Relaxed surfaces of MgF2 (Pa-3)

Miller indices refer to the conventional cell with roughly a = 5.0 Å. A slab's termination, or an adsorbate's site, needn't be the most stable one. Unless it was free, the lattice is the bulk crystal's, which may come from another functional.

A (100) slab (24 F and 12 Mg atoms), relaxed in r2SCAN:
36
Lattice="4.9357 0 0 0 4.9357 0 0 0 28.229" pbc="T T F"
F 1.644 1.519 7.208
F 0.824 3.987 7.208
Mg 0.159 2.421 8.022
Mg 2.309 4.889 8.022
F 4.105 0.794 8.657
F 3.298 3.262 8.657
F 1.64 0.813 9.7
F 0.828 3.281 9.7
Mg 4.901 0.01 10.405
Mg 2.503 2.478 10.405
F 4.17 1.706 11.177
F 3.233 4.174 11.177
F 1.709 1.741 12.117
F 0.759 4.209 12.117
Mg 2.452 0.033 12.886
Mg 0.015 2.501 12.886
F 4.133 0.833 13.661
F 3.27 3.301 13.661
F 1.666 0.833 14.568
F 0.802 3.301 14.568
Mg 4.92 0.033 15.343
Mg 2.483 2.501 15.343
F 4.177 1.741 16.112
F 3.227 4.209 16.112
F 1.702 1.706 17.052
F 0.765 4.174 17.052
Mg 2.433 0.01 17.824
Mg 0.035 2.478 17.824
F 4.108 0.813 18.529
F 3.296 3.281 18.529
F 1.637 0.794 19.572
F 0.831 3.262 19.572
Mg 2.627 2.421 20.207
Mg 4.777 4.889 20.207
F 4.112 1.519 21.022
F 3.292 3.987 21.022

A (111) slab (48 F and 24 Mg atoms), relaxed in r2SCAN with the first 24 atoms held:
72
Lattice="6.9802 0 0 3.4901 6.045 0 0 0 30.5116" pbc="T T F"
F 8.09 2.656 12.859
F 5.235 3.756 12.859
F 7.615 5.678 12.859
Mg 1.745 1.008 13.831
Mg 5.235 1.008 13.831
F 3.49 2.015 13.766
Mg 3.49 4.03 13.831
Mg 6.98 4.03 13.831
F 0 0 13.896
F 6.345 2.382 14.803
F 8.725 4.304 14.803
F 5.87 5.404 14.803
F 4.6 0.641 15.709
F 1.745 1.741 15.709
F 4.125 3.663 15.709
F 0 0 16.615
Mg 3.49 2.015 16.681
Mg 6.98 2.015 16.681
F 6.98 4.03 16.746
Mg 5.235 5.038 16.681
Mg 8.725 5.038 16.681
F 2.855 0.367 17.652
F 5.235 2.289 17.652
F 2.38 3.389 17.652
F 4.546 0.583 7.177
F 1.722 1.817 7.177
F 4.202 3.646 7.177
F 6.98 4.03 7.886
F 0 0 8.039
Mg 3.49 2.015 7.958
Mg 7.096 2.008 8.192
Mg 5.172 4.941 8.192
Mg 8.673 5.141 8.192
F 2.836 0.281 9.088
F 5.319 2.316 9.088
F 2.315 3.449 9.088
F 7.653 1.622 10.056
F 4.559 4.651 10.056
F 8.729 5.817 10.056
F 6.98 4.03 10.85
Mg 0 0 11.032
Mg 3.471 0.008 10.974
F 3.49 2.015 11.019
Mg 1.761 3.035 10.974
Mg 5.238 3.002 10.974
F 1.754 0.262 11.975
F 5.876 1.388 11.975
F 2.84 4.395 11.975
F 7.63 1.65 18.537
F 4.594 4.657 18.537
F 8.717 5.783 18.537
Mg 0 0 19.48
Mg 5.233 3.043 19.537
Mg 8.709 3.01 19.537
F 6.98 4.03 19.492
Mg 6.999 6.037 19.537
F 3.49 2.015 19.662
F 1.742 0.228 20.455
F 5.912 1.394 20.455
F 2.817 4.423 20.455
F 8.155 2.597 21.424
F 5.151 3.729 21.424
F 7.634 5.764 21.424
Mg 1.797 0.904 22.319
Mg 5.299 1.104 22.319
Mg 3.374 4.037 22.319
F 0 0 22.472
F 3.49 2.015 22.626
Mg 6.98 4.03 22.554
F 6.268 2.399 23.335
F 8.748 4.229 23.335
F 5.924 5.462 23.335
